Relaxed surfaces of Fe5CoGe6 (P2/m)

Miller indices refer to the conventional cell with roughly a = 5.0 Å, b = 4.0 Å, c = 8.6 Å, beta = 90.8°. A slab's termination, or an adsorbate's site, needn't be the most stable one. Unless it was free, the lattice is the bulk crystal's, which may come from another functional.

A (010) slab (4 Co, 20 Fe and 24 Ge atoms, net moment 3.1 μB), relaxed in r2SCAN with the first 24 atoms held:
48
Lattice="5.0253 0 0 -0.1207 8.5423 0 0 0 28.2923" pbc="T T F"
Fe 0 0 11.114
Fe 2.513 0 11.114
Fe 3.81 2.124 11.114
Ge 1.274 2.191 11.114
Fe -0.06 4.271 11.114
Co 2.452 4.271 11.114
Fe 1.094 6.418 11.114
Ge 3.631 6.351 11.114
Ge 3.762 0.732 13.135
Ge 3.704 3.592 13.135
Ge 1.201 4.951 13.135
Ge 1.143 7.81 13.135
Fe 0 0 15.157
Fe 2.513 0 15.157
Fe 3.81 2.124 15.157
Ge 1.274 2.191 15.157
Fe -0.06 4.271 15.157
Co 2.452 4.271 15.157
Fe 1.094 6.418 15.157
Ge 3.631 6.351 15.157
Ge 3.762 0.732 17.179
Ge 3.704 3.592 17.179
Ge 1.201 4.951 17.179
Ge 1.143 7.81 17.179
Ge 1.25 2.163 6.679
Ge 3.655 6.38 6.679
Fe 0 0 7.095
Fe 2.513 0 7.075
Fe 3.748 2.142 7.078
Fe -0.06 4.271 7.095
Fe 1.157 6.4 7.078
Co 2.452 4.271 7.181
Ge 3.758 0.706 9.07
Ge 3.693 3.578 9.105
Ge 1.211 4.964 9.105
Ge 1.147 7.836 9.07
Co 2.452 4.271 19.144
Fe 0 0 19.214
Fe 2.513 0 19.207
Fe 3.817 2.114 19.195
Fe -0.06 4.271 19.169
Fe 1.087 6.428 19.195
Ge 1.284 2.187 19.261
Ge 3.62 6.355 19.261
Ge 3.716 3.569 21.224
Ge 1.189 4.973 21.224
Ge 3.752 0.702 21.347
Ge 1.152 7.84 21.347

A (010) slab (4 Co, 20 Fe and 24 Ge atoms, net moment 0.1 μB), relaxed in r2SCAN with the first 20 atoms held:
48
Lattice="5.0253 0 0 -0.1207 8.5423 0 0 0 30.314" pbc="T T F"
Fe 0 0 13.135
Fe 2.513 0 13.135
Fe 3.81 2.124 13.135
Ge 1.274 2.191 13.135
Fe -0.06 4.271 13.135
Co 2.452 4.271 13.135
Fe 1.094 6.418 13.135
Ge 3.631 6.351 13.135
Ge 3.762 0.732 15.157
Ge 3.704 3.592 15.157
Ge 1.201 4.951 15.157
Ge 1.143 7.81 15.157
Fe 0 0 17.179
Fe 2.513 0 17.179
Fe 3.81 2.124 17.179
Ge 1.274 2.191 17.179
Fe -0.06 4.271 17.179
Co 2.452 4.271 17.179
Fe 1.094 6.418 17.179
Ge 3.631 6.351 17.179
Ge 3.655 3.567 7.011
Ge 1.25 4.975 7.011
Ge 1.249 2.105 8.794
Ge 3.655 6.437 8.794
Fe 3.759 2.135 9.043
Fe 1.146 6.408 9.043
Fe 0 0 9.137
Fe 2.513 0 9.112
Fe -0.06 4.271 9.095
Co 2.452 4.271 9.148
Ge 3.763 0.73 11.09
Ge 3.698 3.591 11.134
Ge 1.207 4.952 11.134
Ge 1.141 7.813 11.09
Ge 3.761 0.71 19.232
Ge 3.7 3.57 19.181
Ge 1.204 4.972 19.181
Ge 1.144 7.833 19.232
Co 2.452 4.271 21.081
Fe 0 0 21.218
Fe -0.06 4.271 21.183
Fe 2.513 0 21.266
Fe 3.748 2.148 21.275
Fe 1.157 6.395 21.275
Ge 1.248 2.209 21.521
Ge 3.656 6.333 21.521
Ge 3.821 0.721 23.339
Ge 1.084 7.821 23.339

A (001) slab (4 Co, 20 Fe and 24 Ge atoms, net moment 0.5 μB), relaxed in r2SCAN with the first 28 atoms held:
48
Lattice="5.0253 0 0 0 8.087 0 0 0 31.2911" pbc="T T F"
Fe 1.336 0 11.385
Fe 1.336 4.044 11.385
Ge 3.872 0 11.452
Ge 3.872 4.044 11.452
Ge 1.442 2.022 12.853
Ge 1.442 6.065 12.853
Fe 0.181 0 13.532
Co 2.694 0 13.532
Fe 0.181 4.044 13.532
Co 2.694 4.044 13.532
Ge 3.945 2.022 14.212
Ge 3.945 6.065 14.212
Ge 1.515 0 15.612
Ge 1.515 4.044 15.612
Fe 4.052 0 15.679
Fe 4.052 4.044 15.679
Ge 4.003 2.022 17.071
Ge 4.003 6.065 17.071
Fe 0.241 0 17.803
Fe 2.754 0 17.803
Fe 0.241 4.044 17.803
Fe 2.754 4.044 17.803
Ge 1.505 2.022 18.535
Ge 1.505 6.065 18.535
Fe 1.456 0 19.928
Fe 1.456 4.044 19.928
Ge 3.993 0 19.994
Ge 3.993 4.044 19.994
Ge 1.357 4.044 7.089
Fe 3.879 4.044 7.239
Ge 3.886 1.965 8.401
Ge 3.886 6.122 8.401
Fe 0.11 0 9.327
Fe 2.682 0 9.304
Fe 0.113 4.044 9.296
Fe 2.652 4.044 9.288
Ge 1.39 2.015 9.838
Ge 1.39 6.073 9.838
Ge 1.553 2.052 21.524
Ge 1.553 6.035 21.524
Co 2.848 4.044 21.991
Fe 0.27 0 22.113
Co 2.778 0 22.053
Fe 0.238 4.044 22.134
Ge 3.943 2.109 23.007
Ge 3.943 5.978 23.007
Fe 4.077 0 24.122
Ge 1.611 0 24.257

A (10-1) slab (6 Co, 30 Fe and 36 Ge atoms), relaxed in r2SCAN with the first 24 atoms held:
72
Lattice="8.087 0 0 0 9.8502 0 0 0 25.8046" pbc="T T F"
Ge 0 0.032 11.428
Ge 4.044 0.032 11.428
Co 0 2.423 11.442
Co 4.044 2.423 11.442
Fe 0 7.348 11.442
Fe 4.044 7.348 11.442
Ge 0 4.814 11.456
Ge 4.044 4.814 11.456
Ge 2.022 2.389 12.865
Ge 6.065 2.389 12.865
Ge 2.022 7.354 12.902
Ge 6.065 7.354 12.902
Fe 0 1.172 13.621
Fe 4.044 1.172 13.621
Fe 0 6.097 13.621
Fe 4.044 6.097 13.621
Fe 0 8.585 13.553
Fe 4.044 8.585 13.553
Fe 0 3.608 13.689
Fe 4.044 3.608 13.689
Ge 2.022 4.84 14.339
Ge 6.065 4.84 14.339
Ge 2.022 9.805 14.377
Ge 6.065 9.805 14.377
Ge 0 2.557 7.061
Ge 4.044 2.557 7.061
Co 0 4.95 7.129
Co 4.044 4.95 7.129
Ge 0 7.307 7.082
Ge 4.044 7.307 7.082
Fe 0 9.835 7.2
Fe 4.044 9.835 7.2
Ge 2.022 4.915 8.297
Ge 6.065 4.915 8.297
Ge 2.022 9.831 8.488
Ge 6.065 9.831 8.488
Fe 0 1.252 9.19
Fe 4.044 1.252 9.19
Fe 0 3.68 9.273
Fe 4.044 3.68 9.273
Fe 0 8.594 9.29
Fe 4.044 8.594 9.29
Fe 0 6.1 9.37
Fe 4.044 6.1 9.37
Ge 2.022 2.483 10.003
Ge 6.065 2.483 10.003
Ge 2.022 7.326 9.962
Ge 6.065 7.326 9.962
Ge 0 2.298 15.782
Ge 4.044 2.298 15.782
Fe 0 4.848 15.786
Fe 4.044 4.848 15.786
Ge 0 7.392 15.762
Ge 4.044 7.392 15.762
Co 0 9.751 15.806
Co 4.044 9.751 15.806
Ge 2.022 9.768 17.338
Ge 6.065 9.768 17.338
Ge 2.022 4.85 17.473
Ge 6.065 4.85 17.473
Fe 0 6.132 17.845
Fe 4.044 6.132 17.845
Fe 0 3.57 17.853
Fe 4.044 3.57 17.853
Fe 0 1.195 18.011
Fe 4.044 1.195 18.011
Fe 0 8.5 18.023
Fe 4.044 8.5 18.023
Ge 2.022 2.394 18.586
Ge 6.065 2.394 18.586
Ge 2.022 7.295 18.592
Ge 6.065 7.295 18.592

A (010) slab (8 Co, 40 Fe and 48 Ge atoms), relaxed in r2SCAN:
96
Lattice="9.8502 0 0 4.8457 8.7161 0 0 0 30.314" pbc="T T F"
Ge 4.869 1.357 7.032
Ge 7.385 2.92 6.968
Ge 7.311 5.797 6.968
Ge 9.827 7.359 7.032
Ge 2.453 0.017 8.792
Ge 9.884 4.323 8.795
Ge 4.812 4.393 8.795
Ge 12.243 8.699 8.792
Fe 8.599 2.174 9.033
Fe 6.097 6.543 9.033
Fe 0 0 9.126
Fe 1.225 2.175 9.116
Fe 3.671 2.193 9.066
Fe 6.113 2.194 9.076
Fe 7.348 4.358 9.076
Fe 8.583 6.522 9.076
Fe 11.025 6.523 9.066
Fe 13.471 6.541 9.116
Co 4.925 0 9.185
Co 2.423 4.358 9.238
Ge 4.9 1.416 11.144
Ge 9.816 1.45 11.085
Ge 2.453 2.929 11.142
Ge 7.347 2.916 11.08
Ge 7.348 5.8 11.08
Ge 12.243 5.787 11.142
Ge 4.88 7.266 11.085
Ge 9.796 7.3 11.144
Fe 0 0 13.131
Ge 7.31 0.021 13.141
Fe 1.235 2.104 13.131
Fe 3.67 2.173 13.133
Fe 8.597 2.179 13.122
Fe 6.11 2.254 13.135
Ge 9.89 4.342 13.137
Ge 4.806 4.374 13.137
Fe 7.348 4.358 13.133
Fe 6.099 6.537 13.122
Fe 8.586 6.462 13.135
Fe 11.026 6.543 13.133
Fe 13.461 6.612 13.131
Ge 7.386 8.695 13.141
Co 4.925 0 13.189
Co 2.423 4.358 13.173
Ge 4.891 1.428 15.159
Ge 9.843 1.457 15.161
Ge 2.457 2.93 15.156
Ge 7.356 2.901 15.154
Ge 7.34 5.815 15.154
Ge 12.239 5.786 15.156
Ge 4.853 7.259 15.161
Ge 9.805 7.288 15.159
Co 4.925 0 17.142
Co 2.423 4.358 17.126
Fe 0 0 17.182
Ge 7.308 0.016 17.178
Fe 1.238 2.104 17.18
Fe 3.678 2.185 17.181
Fe 8.602 2.179 17.193
Fe 6.113 2.254 17.184
Ge 9.889 4.337 17.174
Ge 4.807 4.379 17.174
Fe 7.348 4.358 17.184
Fe 6.094 6.537 17.193
Fe 8.583 6.462 17.184
Fe 11.018 6.531 17.181
Fe 13.458 6.612 17.18
Ge 7.387 8.7 17.178
Ge 4.895 1.429 19.173
Ge 9.851 1.442 19.235
Ge 2.448 2.942 19.171
Ge 7.383 2.908 19.23
Ge 7.313 5.808 19.23
Ge 12.248 5.774 19.171
Ge 4.845 7.275 19.235
Ge 9.801 7.287 19.173
Co 4.925 0 21.076
Co 2.423 4.358 21.129
Fe 0 0 21.239
Fe 1.235 2.164 21.238
Fe 3.677 2.165 21.249
Fe 6.123 2.183 21.199
Fe 7.348 4.358 21.189
Fe 8.573 6.533 21.199
Fe 11.018 6.551 21.249
Fe 13.461 6.552 21.238
Fe 8.6 2.185 21.282
Fe 6.096 6.532 21.282
Ge 7.314 0.035 21.52
Ge 4.895 4.341 21.523
Ge 9.801 4.375 21.523
Ge 7.382 8.681 21.52
Ge 9.813 1.439 23.347
Ge 2.479 3.001 23.283
Ge 12.217 5.715 23.283
Ge 4.883 7.277 23.347
